Relaxed point defects in CaAgAsO4 (Cmcm)

Each is one defect in a periodic cell, named by the atoms that it adds and removes. Nearby atoms may have rearranged, and its site needn't be the most stable one. Unless it was free, the lattice is the bulk crystal's, which may come from another functional.

Ca in place of one As atom (Ag12As11Ca13O48, charge -3), loosely relaxed in r2SCAN:
84
Lattice="8.7516 -4.7065 0 0 9.4131 7.0672 0 -9.4131 7.0672" pbc="T T T"
O 7.379 -5.134 1.77
Ag 8.731 -2.959 1.768
Ag 2.931 -2.939 1.757
As 5.788 -1.455 1.768
As 0.007 -1.443 1.778
O 1.371 -0.411 1.769
O 4.428 -0.423 1.767
O 5.778 -2.457 3.127
O 0.01 -2.428 3.144
O 2.889 2.231 3.12
Ca 5.849 -4.722 3.557
Ca 8.73 -0.069 3.569
Ca 2.914 -0.003 3.552
O 5.901 -6.991 3.938
O 8.722 -2.369 3.891
O 2.871 -2.274 3.928
O 4.3 -4.272 5.243
O 7.132 -9.108 5.257
O 4.449 -8.973 5.32
As 5.845 -7.975 5.313
Ag 2.97 -6.466 5.347
O 1.616 -4.404 5.254
O 7.366 -4.307 5.31
As 2.906 -3.275 5.293
As 8.75 -3.306 5.294
Ag 0.002 -1.892 5.326
Ag 5.772 -1.756 5.278
O 7.131 0.3 5.341
O 1.381 0.397 5.289
O 4.45 0.446 5.28
As 5.849 1.438 5.276
Ag 2.976 2.946 5.254
O 1.62 5.001 5.344
O 5.906 2.431 6.646
O 0.025 2.467 6.596
O 8.715 -11.786 6.711
O 5.779 -6.967 6.66
O 2.959 -2.287 6.654
O 2.866 7.143 6.654
Ca 8.73 -9.49 7.027
Ca 5.852 4.692 7.044
Ca 2.913 -9.417 7.05
Ca 5.779 -4.641 7.106
Ca 2.953 0.045 7.1
Ca 0.016 4.683 7.061
O 8.748 -7.401 7.247
O 5.785 -2.334 7.444
O 3.065 2.379 7.439
O 5.774 -11.875 7.48
O 2.888 -7.183 7.478
O 0.011 6.969 7.491
O 7.165 -9.869 8.832
Ag 6.302 -7.564 8.823
As 2.876 -6.176 8.833
O 1.464 -5.217 8.833
O 4.165 -5.078 8.831
O 7.032 -4.683 8.833
Ag 8.73 -3.088 8.837
Ag 2.433 -2.926 8.823
As 5.869 -1.397 8.837
Ca 0.007 -1.281 8.85
O 7.284 -0.417 8.831
O 4.576 -0.28 8.836
O 1.709 0.065 8.833
Ag 5.831 1.778 8.824
As 2.97 3.313 8.834
O 1.573 4.312 8.833
O 4.31 4.401 8.833
O 5.793 -2.33 10.232
O 3.063 2.381 10.231
O 0.009 -2.682 10.46
Ca 5.777 -4.642 10.56
Ca 2.952 0.041 10.569
Ca 0.014 4.688 10.603
O 5.786 -6.977 10.99
O 2.972 -2.299 10.995
O 0.033 2.471 11.075
O 4.302 -4.273 12.425
O 7.365 -4.306 12.353
As 2.907 -3.279 12.361
As 8.75 -3.307 12.372
Ag 0.004 -1.896 12.384
Ag 5.774 -1.756 12.398
O 1.382 0.399 12.38

Ca in place of one As atom (Ag12As11Ca13O48, charge -2, atomic moments summing to 0.9 μB), loosely relaxed in r2SCAN:
84
Lattice="8.7516 -4.7065 0 0 9.4131 7.0672 0 -9.4131 7.0672" pbc="T T T"
O 7.374 -5.138 1.77
Ag 8.734 -2.976 1.767
Ag 2.918 -2.93 1.758
As 5.791 -1.453 1.769
As 0.002 -1.447 1.78
O 1.366 -0.413 1.768
O 4.433 -0.42 1.767
O 5.791 -2.45 3.132
O 0.008 -2.429 3.149
O 2.902 2.24 3.128
Ca 2.912 -0.003 3.545
Ca 5.843 -4.716 3.556
Ca 8.735 -0.107 3.569
O 5.895 -6.987 3.94
O 8.728 -2.389 3.902
O 2.877 -2.271 3.94
O 7.145 -9.089 5.265
O 4.455 -8.969 5.326
As 5.847 -7.969 5.316
Ag 8.745 -6.595 5.34
Ag 2.959 -6.456 5.344
O 1.602 -4.386 5.263
O 4.293 -4.268 5.263
O 7.374 -4.338 5.323
As 2.902 -3.268 5.307
Ag 5.781 -1.751 5.279
O 7.148 0.318 5.328
O 1.376 0.369 5.304
O 4.456 0.447 5.271
As -0.001 1.382 5.304
As 5.852 1.441 5.266
Ag 2.964 2.953 5.26
O 1.609 5.02 5.336
O 0.021 2.447 6.61
O 5.902 2.434 6.634
O 2.871 7.147 6.645
O 8.721 -11.805 6.699
O 5.809 -6.958 6.666
O 2.941 -2.278 6.673
Ca 8.732 -9.523 7.027
Ca 5.847 4.698 7.045
Ca 2.913 -9.416 7.055
Ca 5.767 -4.634 7.095
Ca 2.959 0.061 7.089
Ca 0.015 4.681 7.06
O 0.007 -2.705 7.257
O 5.785 -2.336 7.444
O 3.059 2.379 7.441
O 5.787 -11.869 7.478
O 2.899 -7.176 7.477
O 0.009 6.966 7.49
O 7.171 -9.862 8.834
Ag 6.284 -7.591 8.816
As 2.894 -6.176 8.835
O 1.485 -5.205 8.834
O 4.193 -5.085 8.832
O 7.087 -4.625 8.835
Ag 8.72 -3.095 8.837
Ag 2.424 -2.939 8.827
As 5.848 -1.393 8.835
Ca 0.004 -1.294 8.848
O 7.272 -0.429 8.831
O 4.547 -0.285 8.835
O 1.645 0.129 8.834
Ag 5.836 1.784 8.82
As 2.972 3.32 8.835
O 1.556 4.29 8.834
O 4.302 4.411 8.833
O 5.791 -2.332 10.229
O 3.055 2.381 10.229
O 0.03 -2.689 10.46
Ca 5.765 -4.634 10.571
Ca 2.959 0.058 10.579
Ca 0.011 4.689 10.604
O 5.826 -6.973 10.973
O 2.955 -2.29 10.981
O 0.03 2.451 11.058
O 7.376 -4.339 12.339
Ag 8.743 -6.597 12.379
O 4.299 -4.27 12.406
As 2.907 -3.271 12.351
Ag 5.781 -1.748 12.398
O 1.378 0.371 12.364
As 0.001 1.383 12.361

As in place of one O atom (Ag12As13Ca12O47, charge +1), loosely relaxed in r2SCAN:
84
Lattice="8.7516 -4.7065 0 0 9.4131 7.0672 0 -9.4131 7.0672" pbc="T T T"
O 5.889 -2.487 0.571
Ag 0.158 1.467 1.196
Ag 2.874 -2.99 1.631
O 1.386 -0.545 1.731
O 7.356 -5.28 1.778
As 5.943 -1.373 1.823
As 0.001 -1.556 1.894
O 4.489 -0.513 1.923
O 0.074 -2.413 3.336
O 6.376 -2.309 3.27
As 8.415 -2.182 3.314
O 2.551 2.331 3.286
Ca 5.833 -4.817 3.557
Ca 2.855 -0.03 3.564
O 5.822 -7.088 3.837
O 3.126 -2.33 3.816
As 5.82 -8.024 5.235
O 1.556 -4.284 5.213
As 2.941 -3.279 5.199
O 7.196 0.459 5.168
As 5.794 1.442 5.197
O 4.471 -9.081 5.293
O 7.208 -9.023 5.301
O 4.281 -4.342 5.292
As 8.645 -3.479 5.27
O 1.315 0.267 5.339
O 4.459 0.369 5.294
O 1.53 5.121 5.259
Ag 2.888 -6.473 5.444
O 7.307 -4.541 5.416
Ag 2.875 2.967 5.442
Ag 5.826 -1.681 5.511
Ag 0 -1.875 5.596
O 0.023 -6.832 6.39
O 8.674 -2.357 6.544
O 2.864 -2.245 6.537
O 5.845 2.475 6.532
O 5.766 -6.992 6.575
Ca 0.042 -4.668 7.033
Ca 8.726 -0.102 6.976
Ca 2.971 -9.442 7.077
Ca 5.705 -4.752 7.106
Ca 2.929 0.002 7.075
Ca 5.808 4.684 7.082
O 2.828 -7.202 7.641
O 5.721 -2.504 7.576
O 2.961 2.246 7.555
O 8.751 2.056 7.67
O 8.726 -7.234 7.861
Ag 5.782 -7.6 8.718
O 7.327 -4.972 8.745
Ag 2.999 -2.94 8.68
Ag 8.737 -2.877 8.664
Ag 5.82 1.712 8.686
O 7.194 -9.647 8.758
O 1.546 -4.987 8.818
O 7.173 -0.439 8.797
O 1.364 -0.301 8.792
O 1.552 4.297 8.805
As 5.8 -1.456 8.906
O 4.449 -0.401 8.86
As 2.918 3.268 8.904
O 4.286 4.311 8.872
As 2.805 -6.134 8.96
As 8.706 -5.946 8.96
O 4.236 -5.204 8.96
O 5.792 -2.4 10.3
O 2.913 2.321 10.297
O 8.615 -6.565 10.526
Ca 0.073 -4.087 10.474
Ca 5.86 -4.714 10.615
Ca 2.898 -0.005 10.597
Ca 8.731 -0.029 10.56
O 8.743 -2.357 10.79
O 5.653 -7.028 10.873
O 2.829 -2.348 10.871
As 0.007 1.448 12.204
As 2.91 -3.274 12.281
O 4.28 -4.299 12.35
O 7.38 -4.259 12.379
O 1.378 0.435 12.367
Ag 5.852 -1.783 12.494
Ag 8.745 -6.351 12.78
O 2.933 -2.233 13.612

As in place of one O atom (Ag12As13Ca12O47, charge +3), loosely relaxed in r2SCAN:
84
Lattice="8.7516 -4.7065 0 0 9.4131 7.0672 0 -9.4131 7.0672" pbc="T T T"
O 5.867 -2.504 0.556
Ag 0.264 1.418 1.207
Ag 2.838 -3.002 1.623
O 7.377 -5.194 1.83
As 5.984 -1.376 1.779
O 1.342 -0.441 1.838
O 4.544 -0.511 1.948
As 8.736 -6.232 1.966
O 6.523 -2.354 3.22
As 8.43 -2.13 3.316
O 2.409 2.314 3.254
O 0.06 -2.385 3.4
Ca 5.769 -4.882 3.569
Ca 2.926 -0.054 3.607
O 5.812 -7.136 3.82
O 3.131 -2.361 3.791
O 7.243 0.424 5.063
As 5.83 -8.054 5.234
O 1.56 -4.328 5.177
As 2.926 -3.3 5.185
As 5.838 1.406 5.177
O 1.507 5.098 5.217
O 4.472 -9.097 5.317
O 7.214 -9.052 5.288
O 4.28 -4.338 5.304
As 8.659 -3.538 5.27
O 1.337 0.246 5.347
O 4.517 0.32 5.327
Ag 2.893 -6.498 5.406
O 7.308 -4.566 5.379
Ag 2.895 2.947 5.376
Ag 5.862 -1.717 5.481
Ag 0.021 -1.881 5.67
O 8.678 -11.528 6.496
O 8.645 -2.368 6.515
O 2.79 -2.258 6.517
O 5.961 2.425 6.522
O 5.808 -7.01 6.571
Ca 8.72 -0.043 6.929
Ca 0.062 -4.605 7.003
Ca 3.016 -9.469 7.098
Ca 5.691 -4.766 7.103
Ca 2.964 -0.012 7.098
Ca 5.774 4.651 7.083
O 5.614 -2.511 7.55
O 3.019 2.25 7.49
O 2.805 -7.219 7.628
O 0.038 6.802 7.738
O 8.731 -7.18 7.965
O 7.267 -9.69 8.747
Ag 5.818 -7.585 8.712
O 7.359 -4.809 8.715
Ag 3.016 -2.939 8.656
Ag 8.71 -2.737 8.686
Ag 5.812 1.678 8.674
O 1.535 -4.992 8.788
O 7.223 -0.574 8.755
O 1.352 -0.169 8.803
O 1.482 4.19 8.751
As 2.788 -6.142 8.94
As 5.778 -1.491 8.896
O 4.481 -0.369 8.899
As 2.91 3.241 8.86
O 4.232 4.341 8.864
As 8.701 -5.824 8.988
O 4.233 -5.247 8.98
O 2.912 2.291 10.249
O 5.763 -2.444 10.283
Ca 0.142 -3.91 10.399
Ca 8.721 -0.003 10.547
O 8.553 -6.41 10.565
Ca 5.87 -4.739 10.629
Ca 2.887 -0.005 10.634
O 2.757 -2.373 10.842
O 5.605 -7.065 10.862
O 8.736 -2.343 10.851
O 4.258 -4.313 12.34
As 2.886 -3.292 12.262
As 8.725 -3.237 12.276
O 7.356 -4.247 12.422
Ag 5.844 -1.804 12.465
O 1.365 0.488 12.465
Ag 8.741 -6.316 12.83
O 2.882 -2.256 13.602

As in place of one O atom (Ag12As13Ca12O47, charge -1), loosely relaxed in r2SCAN:
84
Lattice="8.7516 -4.7065 0 0 9.4131 7.0672 0 -9.4131 7.0672" pbc="T T T"
As 5.744 -1.411 1.407
O 4.401 -0.369 1.643
O 7.369 -5.303 1.75
O 1.378 -0.509 1.708
Ag 0.081 1.576 1.701
Ag 2.933 -3.029 1.837
As 0.023 -1.559 1.86
O 5.434 -2.838 2.256
O 2.793 2.295 3.214
O 0.107 -2.393 3.317
Ca 2.92 -0.001 3.509
Ca 5.986 -4.65 3.613
As 8.064 -2.196 3.808
O 5.81 -6.958 3.867
O 3.054 -2.233 4.023
Ag 5.925 -1.64 4.99
O 4.453 -8.965 5.243
O 1.547 5.145 5.214
O 7.216 -8.912 5.279
As 5.817 -7.917 5.25
O 1.557 -4.315 5.262
O 4.301 -4.32 5.341
As 2.935 -3.287 5.332
O 4.57 0.378 5.31
O 7.309 0.695 5.329
As 5.839 1.549 5.282
Ag 2.963 -6.463 5.362
O 1.44 0.254 5.35
Ag 2.787 2.945 5.386
As 8.736 -3.525 5.512
Ag 0.107 -1.938 5.617
O 7.499 -4.729 5.679
O 5.75 -6.93 6.618
O 5.746 2.646 6.561
O 0.121 -7.03 6.713
O 2.815 -2.346 6.73
O 2.862 7.133 6.686
O 5.931 -11.448 6.916
O 0.087 2.154 6.915
Ca 0.021 4.502 6.947
Ca 2.885 -9.407 6.998
Ca 2.977 -0.045 7.04
Ca 8.698 -9.496 7.054
Ca 5.777 -4.662 7.169
O 5.743 -2.297 7.217
Ca 5.782 4.963 7.221
O 2.954 2.201 7.516
O 2.89 -7.16 7.556
O 0.016 6.709 7.683
O 8.667 -7.353 7.907
Ag 5.777 -7.664 8.747
As 5.828 -1.426 8.653
O 1.375 -0.381 8.733
O 7.201 -0.414 8.748
Ag 5.841 1.802 8.71
O 7.088 -9.805 8.799
O 1.553 -5.039 8.82
O 4.483 -0.379 8.825
O 1.582 4.296 8.78
As 2.861 -6.141 8.905
O 4.256 -5.145 8.929
O 7.348 -5.067 8.877
Ag 2.966 -2.963 8.88
As 2.916 3.214 8.868
O 4.319 4.169 8.927
As 8.737 -6.047 8.981
Ag 0.004 1.765 9.049
O 5.832 -2.576 9.897
O 2.762 2.257 10.253
Ca 8.749 -8.944 10.458
O 0.076 -1.984 10.536
Ca 0.002 4.747 10.533
Ca 2.888 -0.01 10.557
Ca 5.821 -4.742 10.69
O 5.753 -7.008 10.896
O 3.037 -2.264 11.021
O 8.615 -2.189 11.102
Ag 5.802 -1.633 11.86
O 1.345 0.417 12.296
O 4.272 -4.313 12.442
O 7.363 -4.286 12.449
As 2.928 -3.26 12.386
As 8.73 -3.267 12.397
Ag 8.702 -6.392 12.782

As in place of one O atom (Ag12As13Ca12O47, charge +2, atomic moments summing to 0.8 μB), loosely relaxed in r2SCAN:
84
Lattice="8.7516 -4.7065 0 0 9.4131 7.0672 0 -9.4131 7.0672" pbc="T T T"
O 5.878 -2.504 0.566
Ag 0.22 1.409 1.194
Ag 2.857 -2.999 1.613
O 7.379 -5.22 1.817
As 5.971 -1.381 1.799
O 1.365 -0.48 1.806
As 8.75 -6.244 1.947
O 4.528 -0.513 1.939
O 6.467 -2.338 3.245
As 8.429 -2.167 3.284
O 2.464 2.308 3.257
O 0.062 -2.392 3.387
Ca 5.79 -4.858 3.566
Ca 2.909 -0.048 3.599
O 5.811 -7.114 3.831
O 3.128 -2.353 3.793
O 7.234 0.445 5.093
As 5.827 -8.04 5.237
O 1.559 -4.317 5.185
As 2.926 -3.29 5.186
As 5.826 1.42 5.186
O 1.516 5.106 5.237
O 4.472 -9.088 5.314
O 7.214 -9.038 5.29
O 4.28 -4.331 5.302
As 8.654 -3.501 5.273
O 1.328 0.265 5.342
O 4.503 0.333 5.327
Ag 2.882 -6.488 5.411
O 7.313 -4.553 5.385
Ag 2.882 2.956 5.397
Ag 5.844 -1.712 5.489
Ag 0.018 -1.869 5.657
O 8.706 -11.531 6.461
O 8.646 -2.349 6.521
O 2.797 -2.245 6.513
O 5.929 2.444 6.528
O 5.802 -7 6.574
Ca 0.057 -4.63 7.011
Ca 8.719 -0.068 6.952
Ca 2.993 -9.456 7.093
Ca 5.702 -4.759 7.102
Ca 2.946 -0.005 7.095
Ca 5.791 4.661 7.081
O 2.999 2.251 7.51
O 2.812 -7.211 7.623
O 5.642 -2.507 7.56
O 0.03 6.786 7.722
O 8.729 -7.214 7.939
Ag 5.808 -7.597 8.718
O 7.343 -4.885 8.726
Ag 3.023 -2.95 8.655
Ag 8.723 -2.8 8.68
Ag 5.802 1.698 8.683
O 7.246 -9.684 8.756
O 1.537 -5.001 8.802
O 7.19 -0.505 8.769
O 1.362 -0.238 8.809
O 1.517 4.244 8.77
As 2.796 -6.145 8.943
As 5.783 -1.474 8.899
O 4.461 -0.382 8.888
As 2.912 3.253 8.873
O 4.259 4.323 8.865
As 8.702 -5.876 8.985
O 4.235 -5.235 8.968
O 5.772 -2.427 10.287
O 2.912 2.299 10.261
Ca 0.128 -3.967 10.424
Ca 8.723 -0.014 10.541
O 8.559 -6.469 10.559
Ca 5.867 -4.73 10.622
Ca 2.892 -0.008 10.624
O 2.773 -2.368 10.848
O 8.738 -2.335 10.837
O 5.602 -7.049 10.872
As 8.738 -3.238 12.25
O 4.268 -4.299 12.344
As 2.894 -3.283 12.267
O 7.367 -4.25 12.403
O 1.371 0.472 12.424
Ag 5.858 -1.791 12.475
Ag 8.744 -6.324 12.822
O 2.901 -2.238 13.598

As in place of one Ag atom (Ag11As13Ca12O48, charge +2), loosely relaxed in r2SCAN:
84
Lattice="8.7516 -4.7065 0 0 9.4131 7.0672 0 -9.4131 7.0672" pbc="T T T"
O 7.538 -4.716 1.764
Ag 2.881 -2.927 1.757
As 5.83 -1.447 1.764
As 0.009 -1.329 1.765
O 4.479 -0.394 1.762
O 1.24 -0.018 1.764
As 0.024 1.535 1.766
O 5.837 -2.438 3.133
O 0.013 -2.246 3.146
O 2.884 2.251 3.124
Ca 0.002 -4.699 3.529
Ca 8.75 -0.039 3.538
Ca 5.726 -4.694 3.579
Ca 3.04 0.009 3.599
O 8.747 -2.558 3.743
O 5.885 -6.976 3.895
O 2.902 -2.287 3.907
O 4.503 -9.014 5.239
O 7.226 -9.003 5.283
As 5.861 -7.968 5.268
Ag 2.903 -6.468 5.302
O 7.37 -4.37 5.296
O 1.524 -4.297 5.288
O 4.249 -4.309 5.313
As 2.891 -3.264 5.294
Ag 5.843 -1.76 5.31
O 1.381 0.336 5.292
O 7.226 0.413 5.307
As 0 1.334 5.269
As 5.86 1.447 5.321
Ag 2.911 2.947 5.288
O 1.525 5.115 5.303
Ag 0 -1.79 5.392
O 4.503 0.401 5.355
O 0.004 2.461 6.515
O 5.818 -6.987 6.639
O 2.901 -2.264 6.65
O 5.885 2.441 6.693
O 2.902 7.131 6.676
O 8.746 -11.961 6.838
Ca 3.036 -9.402 6.993
Ca 5.729 4.721 7.011
Ca 8.75 -9.459 7.052
Ca 5.816 -4.708 7.077
Ca 2.925 0.003 7.09
Ca 0.001 4.716 7.061
O 5.84 -11.854 7.464
O 2.891 -7.161 7.468
O 8.739 -7.201 7.495
O 5.859 -2.429 7.469
O 2.907 2.292 7.461
O 0.016 7.162 7.454
O 7.238 -9.887 8.83
Ag 5.883 -7.648 8.827
As 2.911 -6.159 8.83
As 8.743 -6.166 8.83
O 1.497 -5.192 8.83
O 4.25 -5.102 8.83
O 7.388 -5.114 8.827
Ag 2.91 -2.948 8.823
Ag 8.737 -2.944 8.824
As 5.854 -1.427 8.829
O 1.342 -0.403 8.828
O 4.504 -0.373 8.828
O 7.238 -0.405 8.828
Ag 5.844 1.776 8.827
As 2.904 3.279 8.829
O 1.531 4.313 8.828
O 4.266 4.328 8.827
O 8.736 -7.192 10.171
O 5.856 -2.423 10.192
O 2.908 2.292 10.197
Ca 5.819 -4.705 10.581
Ca 2.926 0.002 10.568
O 5.813 -6.987 11.015
O 2.901 -2.269 10.998
O 0.006 2.457 11.13
O 4.251 -4.308 12.345
Ag 0.002 -1.784 12.277
O 7.372 -4.369 12.361
As 2.891 -3.264 12.358
Ag 5.843 -1.76 12.354
O 1.382 0.338 12.363
As 0.001 1.338 12.385

As in place of one Ag atom (Ag11As13Ca12O48, charge +1, atomic moments summing to 0.9 μB), loosely relaxed in r2SCAN:
84
Lattice="8.7516 -4.7065 0 0 9.4131 7.0672 0 -9.4131 7.0672" pbc="T T T"
Ag 2.768 -2.924 1.739
As 8.481 -6.295 1.774
O 7.369 -4.321 1.774
As 5.774 -1.375 1.768
O 4.414 -0.328 1.763
O 1.051 -0.135 1.789
As 0.046 1.427 1.784
O 2.839 2.24 3.118
O 0.255 -2.436 3.157
O 5.752 -2.324 3.162
Ca 8.737 -0.054 3.523
Ca 5.748 -4.598 3.562
Ca 2.949 -0.022 3.578
O 8.708 -2.504 3.819
O 5.921 -6.937 3.903
O 2.947 -2.309 3.932
O 4.478 -8.969 5.25
O 7.211 -9.005 5.277
As 5.859 -7.95 5.267
Ag 2.934 -6.484 5.299
O 7.367 -4.388 5.32
O 1.551 -4.332 5.323
O 4.271 -4.319 5.336
As 8.738 -3.375 5.29
As 2.907 -3.282 5.312
Ag 0.03 -1.83 5.331
Ag 5.802 -1.728 5.338
O 1.37 0.33 5.315
O 4.48 0.447 5.347
O 7.214 0.408 5.31
As 5.861 1.464 5.324
Ag 2.943 2.934 5.281
O 1.554 5.087 5.265
O 5.821 -6.97 6.638
O 0.003 2.412 6.582
O 2.96 7.126 6.622
O 8.701 -11.884 6.733
O 2.914 -2.267 6.661
O 5.94 2.475 6.69
Ca 2.941 -9.426 7.016
Ca 0.048 4.666 7.044
Ca 5.761 4.817 7.027
Ca 8.732 -9.483 7.066
Ca 5.826 -4.706 7.085
Ca 2.931 -0.001 7.09
O 5.753 -11.748 7.45
O 2.847 -7.168 7.467
O 8.74 -7.202 7.488
O 5.843 -2.408 7.482
O 2.948 2.275 7.455
O 0.297 6.971 7.476
O 7.181 -9.81 8.834
Ag 5.869 -7.626 8.83
As 2.889 -6.166 8.828
As 8.75 -6.185 8.837
O 4.267 -5.152 8.83
O 1.533 -5.12 8.83
O 7.399 -5.124 8.826
Ag 2.898 -2.967 8.807
As 5.862 -1.394 8.833
O 1.36 -0.432 8.828
O 7.26 -0.391 8.825
O 4.548 -0.294 8.83
Ag 0.009 1.736 8.809
Ag 6.03 1.831 8.831
As 2.95 3.259 8.825
O 1.571 4.279 8.827
O 4.312 4.301 8.824
O 8.735 -7.181 10.201
O 5.844 -2.395 10.193
O 2.951 2.271 10.192
Ca 5.83 -4.699 10.57
Ca 2.929 -0.007 10.572
Ca 0.044 4.658 10.611
O 5.816 -6.968 11.022
O 2.919 -2.286 10.96
O 0.008 2.394 11.034
O 7.372 -4.385 12.332
O 4.274 -4.321 12.319
As 2.913 -3.279 12.322
Ag 5.808 -1.727 12.342
O 1.37 0.336 12.342
As 8.741 -3.363 12.351
Ag 0.003 -1.814 12.371

As in place of one Ca atom (Ag12As13Ca11O48, charge +1), loosely relaxed in r2SCAN:
84
Lattice="8.7516 -4.7065 0 0 9.4131 7.0672 0 -9.4131 7.0672" pbc="T T T"
As 5.894 -1.493 1.593
Ag 2.854 -2.98 1.714
O 4.665 -0.329 1.747
O 7.419 -5.127 1.762
O 1.401 -0.414 1.775
As 0.032 -1.458 1.873
Ag 0.026 1.579 2.246
O 6.109 -2.454 2.949
O 2.75 2.256 2.999
O 0.049 -2.299 3.332
Ca 8.732 -9.311 3.555
Ca 5.886 -4.738 3.561
Ca 2.947 -0.008 3.564
O 3.188 -2.252 3.834
O 5.767 -6.99 3.901
O 0.016 2.597 4.253
Ag 2.977 -6.398 5.126
O 1.699 -4.319 5.061
Ag 5.82 -1.751 5.136
As 3.001 -3.244 5.201
Ag 2.888 2.939 5.197
O 4.407 -8.979 5.315
O 7.116 -9.05 5.259
As 5.799 -7.966 5.282
O 7.42 -4.326 5.34
O 4.396 -4.237 5.324
O 1.397 0.405 5.313
O 4.455 0.399 5.342
O 7.186 0.393 5.257
As 5.821 1.428 5.281
O 1.538 5.097 5.292
As 0.023 1.416 5.476
Ag 0.043 -1.862 5.61
O 2.819 -2.23 6.548
O 5.839 -6.934 6.627
O 5.92 2.45 6.62
O 2.884 7.152 6.619
O 0.026 2.263 6.932
O 8.709 -11.754 6.981
Ca 2.953 -9.431 7.088
Ca 5.861 -4.647 7.091
Ca 8.732 -0.117 7.061
Ca 2.901 0.031 7.105
Ca 5.785 4.679 7.113
As 0.001 -5.167 7.247
O 5.785 -11.817 7.269
O 2.902 -7.124 7.306
O 5.787 -2.348 7.34
O 2.998 2.336 7.381
O 8.724 -7.335 7.735
O 0.038 6.843 7.665
O 7.424 -9.93 8.57
O 1.319 -5.269 8.635
As 2.864 -6.197 8.693
Ag 2.861 -2.89 8.72
Ag 5.901 -7.588 8.767
O 4.106 -5.044 8.807
As 5.822 -1.441 8.76
O 7.183 -0.405 8.83
Ag 5.813 1.741 8.799
As 2.906 3.262 8.789
O 1.535 4.288 8.813
O 7.355 -5.136 8.888
O 1.337 -0.429 8.872
O 4.443 -0.428 8.868
O 4.271 4.303 8.894
As 8.726 -6.172 8.972
Ag 8.733 -2.98 9.139
O 5.874 -2.545 10.046
O 2.835 2.179 10.086
O 8.719 -7.018 10.438
Ca 8.747 -9.316 10.638
Ca 5.789 -4.741 10.638
Ca 2.888 -0.041 10.638
O 5.727 -7.032 10.949
O 2.948 -2.347 10.946
O 8.733 -2.121 11.275
Ag 5.77 -1.705 12.136
As 2.913 -3.293 12.347
O 4.265 -4.346 12.393
O 7.354 -4.243 12.466
As 8.723 -3.243 12.518
O 1.333 0.452 12.494
Ag 8.728 -6.465 12.631
